Relaxed structures from a DFT study of these cases:
- Sb in place of one Rh atom 0.2 Å below the Al/Rh-terminated RhAl(110) surface
- Sb in place of one Rh atom 2.3 Å below the Al/Rh-terminated RhAl(110) surface
- Sb in place of one Rh atom 4.3 Å below the Al/Rh-terminated RhAl(110) surface

They can include metastable forms, forms that only their symmetry keeps from distorting, and reference structures, such as a clean host or a free molecule. Many lattices were held, and may come from another functional. Learned potentials proposed many of the starting structures, and made any amorphous part.

A slab (36 Al, 35 Rh and 1 Sb atoms), relaxed in rev-vdW-DF2 with the first 24 atoms held:
72
Lattice="8.9631 0 0 -2.9877 8.4505 0 0 0 24.1" pbc="T T F"
Rh 4.482 0 5.5
Al 1.992 0.704 5.5
Rh -0.498 1.408 5.5
Al 5.975 2.113 5.5
Rh 3.486 2.817 5.5
Al 0.996 3.521 5.5
Rh -1.494 4.225 5.5
Al 4.979 4.929 5.5
Rh 2.49 5.634 5.5
Al 0 6.338 5.5
Rh -2.49 7.042 5.5
Al 3.984 7.746 5.5
Al 0 0 7.613
Rh 6.473 0.704 7.613
Al 3.984 1.408 7.613
Rh 1.494 2.113 7.613
Al -0.996 2.817 7.613
Rh 5.477 3.521 7.613
Al 2.988 4.225 7.613
Rh 0.498 4.929 7.613
Al -1.992 5.634 7.613
Rh 4.482 6.338 7.613
Al 1.992 7.042 7.613
Rh -0.498 7.746 7.613
Rh 4.483 0.002 9.721
Al 1.992 0.704 9.722
Rh 8.464 1.406 9.721
Al 5.972 2.111 9.711
Rh 3.476 2.811 9.711
Al 0.996 3.518 9.719
Rh -1.493 4.224 9.72
Al 4.979 4.929 9.707
Rh 2.488 5.634 9.72
Al 0 6.341 9.719
Rh -2.481 7.047 9.711
Al 3.987 7.748 9.711
Rh 6.473 0.704 11.826
Rh 1.49 2.111 11.831
Al 7.964 2.815 11.834
Rh 5.453 3.511 11.8
Al 2.986 4.223 11.831
Rh 0.498 4.929 11.819
Al -1.99 5.635 11.831
Rh 4.506 6.348 11.8
Al 1.994 7.044 11.835
Rh -0.494 7.748 11.831
Al 0.012 0.004 11.853
Al 3.971 1.404 11.853
Rh -0.485 1.427 13.918
Rh 3.453 2.817 13.913
Rh -1.49 4.224 13.874
Al 4.979 4.929 13.945
Rh 2.486 5.635 13.874
Rh -2.458 7.041 13.913
Rh 1.48 8.431 13.918
Al 5.957 2.107 13.957
Al 0.977 3.573 14.014
Al 0.019 6.286 14.014
Al 4.001 7.751 13.957
Al 1.992 0.704 14.055
Rh 5.467 3.51 15.942
Rh 4.491 6.348 15.942
Rh 6.473 0.704 15.96
Rh 1.444 2.252 16.03
Rh -0.449 7.607 16.029
Al 0.013 0.009 16.134
Al 3.97 1.399 16.134
Al 7.908 2.826 16.126
Al 3.031 4.273 16.122
Al 6.928 5.586 16.122
Al 2.05 7.032 16.126
Sb 0.498 4.927 17.537

A slab (36 Al, 35 Rh and 1 Sb atoms), relaxed in rev-vdW-DF2 with the first 24 atoms held:
72
Lattice="8.9631 0 0 -2.9877 8.4505 0 0 0 24.1" pbc="T T F"
Rh 4.482 0 5.5
Al 1.992 0.704 5.5
Rh -0.498 1.408 5.5
Al 5.975 2.113 5.5
Rh 3.486 2.817 5.5
Al 0.996 3.521 5.5
Rh -1.494 4.225 5.5
Al 4.979 4.929 5.5
Rh 2.49 5.634 5.5
Al 0 6.338 5.5
Rh -2.49 7.042 5.5
Al 3.984 7.746 5.5
Al 0 0 7.613
Rh 6.473 0.704 7.613
Al 3.984 1.408 7.613
Rh 1.494 2.113 7.613
Al -0.996 2.817 7.613
Rh 5.477 3.521 7.613
Al 2.988 4.225 7.613
Rh 0.498 4.929 7.613
Al -1.992 5.634 7.613
Rh 4.482 6.338 7.613
Al 1.992 7.042 7.613
Rh -0.498 7.746 7.613
Rh 4.478 0.009 9.717
Al 1.994 0.705 9.716
Rh -0.498 1.408 9.73
Al 5.973 2.112 9.716
Rh 3.489 2.807 9.717
Al 0.991 3.523 9.715
Rh 7.455 4.221 9.717
Al 4.98 4.933 9.715
Rh 2.49 5.634 9.73
Al -0.001 6.334 9.715
Rh -2.475 7.046 9.717
Al 3.989 7.744 9.715
Al 0.006 0.002 11.834
Rh 6.467 0.7 11.836
Rh 1.501 2.116 11.836
Al 7.962 2.814 11.834
Rh 5.474 3.522 11.839
Al 2.997 4.203 11.792
Rh 0.507 4.931 11.84
Al -1.991 5.634 11.835
Rh 4.473 6.336 11.84
Al 1.983 7.064 11.793
Rh -0.494 7.746 11.839
Al 3.984 1.408 11.885
Rh -0.498 1.408 13.914
Rh 3.47 2.873 13.916
Rh -1.456 4.207 13.911
Rh 6.437 7.06 13.91
Rh 1.51 8.395 13.916
Al 2.014 0.713 14.011
Al 5.955 2.104 14.011
Al 0.928 3.404 13.998
Al 5.135 4.895 13.999
Al -0.153 6.373 13.998
Al 4.052 7.862 13.998
Sb 2.491 5.632 14.302
Rh 6.465 0.691 16.02
Rh 1.504 2.126 16.021
Rh 5.471 3.527 16.013
Rh 0.545 4.943 16.019
Rh 4.436 6.324 16.019
Rh -0.49 7.741 16.013
Al 0.012 0.003 16.201
Al 3.984 1.408 16.198
Al 7.957 2.813 16.202
Al -1.991 5.634 16.19
Al 3.043 4.077 16.701
Al 1.938 7.19 16.698

A slab (36 Al, 35 Rh and 1 Sb atoms), relaxed in rev-vdW-DF2 with the first 24 atoms held:
72
Lattice="8.9631 0 0 -2.9877 8.4505 0 0 0 24.1" pbc="T T F"
Rh 4.482 0 5.5
Al 1.992 0.704 5.5
Rh -0.498 1.408 5.5
Al 5.975 2.113 5.5
Rh 3.486 2.817 5.5
Al 0.996 3.521 5.5
Rh -1.494 4.225 5.5
Al 4.979 4.929 5.5
Rh 2.49 5.634 5.5
Al 0 6.338 5.5
Rh -2.49 7.042 5.5
Al 3.984 7.746 5.5
Al 0 0 7.613
Rh 6.473 0.704 7.613
Al 3.984 1.408 7.613
Rh 1.494 2.113 7.613
Al -0.996 2.817 7.613
Rh 5.477 3.521 7.613
Al 2.988 4.225 7.613
Rh 0.498 4.929 7.613
Al -1.992 5.634 7.613
Rh 4.482 6.338 7.613
Al 1.992 7.042 7.613
Rh -0.498 7.746 7.613
Al 1.999 0.708 9.717
Rh 8.462 1.408 9.727
Al 5.967 2.109 9.715
Rh 3.484 2.82 9.731
Al 0.997 3.521 9.705
Rh 7.452 4.218 9.707
Al 4.978 4.93 9.707
Rh 2.494 5.636 9.73
Al 0.002 6.339 9.705
Rh -2.474 7.05 9.714
Al 3.985 7.747 9.708
Rh 1.497 8.445 9.729
Al 0.014 0.007 11.834
Rh 6.467 0.691 11.838
Al 3.986 1.39 11.846
Rh 1.498 2.128 11.824
Al 7.958 2.82 11.823
Rh 5.46 3.523 11.828
Rh 0.495 4.929 11.796
Al -1.99 5.63 11.821
Rh 4.495 6.346 11.816
Rh -0.485 7.738 11.83
Al 2.969 4.282 11.887
Al 2.007 6.993 11.892
Rh -0.479 1.429 13.894
Rh 3.458 2.821 13.884
Al 1.016 3.607 13.946
Rh -1.487 4.234 13.882
Al 4.919 4.955 13.942
Al 0.072 6.298 13.948
Rh -2.463 7.042 13.898
Al 3.941 7.688 13.938
Rh 1.465 8.42 13.922
Al 1.991 0.705 13.956
Al 5.984 2.117 13.95
Rh 6.485 0.677 15.933
Rh 5.465 3.55 15.925
Al 8.921 0.006 15.986
Al 4.05 1.481 16.034
Rh 1.508 2.154 16.003
Rh 0.459 4.942 15.995
Rh 4.49 6.36 15.951
Rh -0.519 7.746 16.033
Al 7.93 2.813 16.137
Al 2.996 4.25 16.058
Al 6.936 5.62 16.087
Sb 2.024 7.023 16.727
Al 1.935 0.772 17.899

A slab (36 Al, 35 Rh and 1 Sb atoms), relaxed in rev-vdW-DF2 with the first 24 atoms held:
72
Lattice="8.9631 0 0 -2.9877 8.4505 0 0 0 24.1" pbc="T T F"
Rh 4.482 0 5.5
Al 1.992 0.704 5.5
Rh -0.498 1.408 5.5
Al 5.975 2.113 5.5
Rh 3.486 2.817 5.5
Al 0.996 3.521 5.5
Rh -1.494 4.225 5.5
Al 4.979 4.929 5.5
Rh 2.49 5.634 5.5
Al 0 6.338 5.5
Rh -2.49 7.042 5.5
Al 3.984 7.746 5.5
Al 0 0 7.613
Rh 6.473 0.704 7.613
Al 3.984 1.408 7.613
Rh 1.494 2.113 7.613
Al -0.996 2.817 7.613
Rh 5.477 3.521 7.613
Al 2.988 4.225 7.613
Rh 0.498 4.929 7.613
Al -1.992 5.634 7.613
Rh 4.482 6.338 7.613
Al 1.992 7.042 7.613
Rh -0.498 7.746 7.613
Al 1.015 3.474 9.638
Al -0.019 6.385 9.638
Rh 4.474 0.002 9.747
Rh -0.49 1.407 9.747
Al 5.974 2.112 9.716
Rh 3.486 2.813 9.749
Rh 7.466 4.224 9.741
Al 4.98 4.929 9.713
Rh 2.493 5.635 9.741
Rh -2.49 7.046 9.749
Al 3.985 7.747 9.716
Al 1.992 0.704 9.759
Al 0.019 0.006 11.892
Rh 6.474 0.705 11.863
Al 3.966 1.402 11.891
Rh 1.483 2.161 11.88
Al 7.899 2.693 11.873
Rh 5.517 3.502 11.863
Al 3.151 4.186 11.873
Al 6.81 5.674 11.873
Rh 4.443 6.357 11.863
Al 2.061 7.166 11.873
Rh -0.486 7.698 11.88
Sb 0.499 4.93 12.006
Rh -1.454 4.241 13.924
Rh 2.451 5.618 13.924
Rh 4.472 0.003 13.967
Rh -0.487 1.406 13.967
Al 5.982 2.12 14.049
Rh 3.484 2.814 13.964
Al 4.98 4.93 14.047
Rh -2.486 7.046 13.964
Al 3.978 7.739 14.049
Al 1.992 0.704 14.091
Al 1.034 3.412 14.268
Al -0.037 6.447 14.268
Rh 6.474 0.704 16.028
Rh 5.482 3.528 16.032
Rh 4.478 6.331 16.032
Rh 0.499 4.929 16.119
Rh 1.516 2.065 16.163
Rh -0.519 7.795 16.163
Al 4.011 1.419 16.275
Al 7.96 2.814 16.287
Al 2.994 4.227 16.283
Al 6.967 5.633 16.283
Al 2.001 7.045 16.287
Al 5.95 8.44 16.276
